Relaxed surfaces of Y3CuO6 (P-1)

Miller indices refer to the conventional cell with roughly a = 3.6 Å, b = 5.4 Å, c = 6.8 Å, alpha = 91.0°, beta = 102.4°, gamma = 91.5°. A slab's termination, or an adsorbate's site, needn't be the most stable one. Unless it was free, the lattice is the bulk crystal's, which may come from another functional.

A (1-10) slab (4 Cu, 24 O and 12 Y atoms), relaxed in r2SCAN:
40
Lattice="6.3929 0 0 -0.9245 6.7627 0 0 0 26.1227" pbc="T T F"
O 1.962 4.388 7.704
O 5.258 6.27 7.847
O 3.274 2.273 8.284
Y 4.034 4.524 8.426
Cu 1.527 2.867 8.595
Y 0.893 6.094 8.655
Y 5.189 1.251 8.844
O -0.224 3.536 8.943
O 3.079 6.287 9.421
O 1.045 1.346 9.535
O 3.846 3.899 10.66
O 0.778 5.697 10.785
O 5.08 1.68 11.147
Y -0.385 3.929 11.341
Cu 3.379 2.37 11.564
Y 2.923 5.754 11.594
Y 0.762 0.771 11.78
O 1.693 3.05 11.997
O 5.06 5.76 12.349
O 2.929 0.869 12.515
O 5.76 3.365 13.608
O 2.704 5.237 13.773
O 0.603 1.184 14.125
Y 1.534 3.463 14.343
Y 4.842 5.243 14.528
Cu 5.31 1.864 14.558
Y 2.681 0.304 14.782
O 3.608 2.554 14.976
O 0.593 5.299 15.337
O 4.843 0.335 15.463
O 1.251 2.887 16.588
O 4.685 4.71 16.701
O 2.52 0.698 17.18
Y 3.5 2.983 17.279
Cu 0.769 1.367 17.528
Y 0.479 4.903 17.468
Y 3.731 6.472 17.697
O 5.415 1.961 17.839
O 2.507 4.726 18.275
O -0.59 6.608 18.419
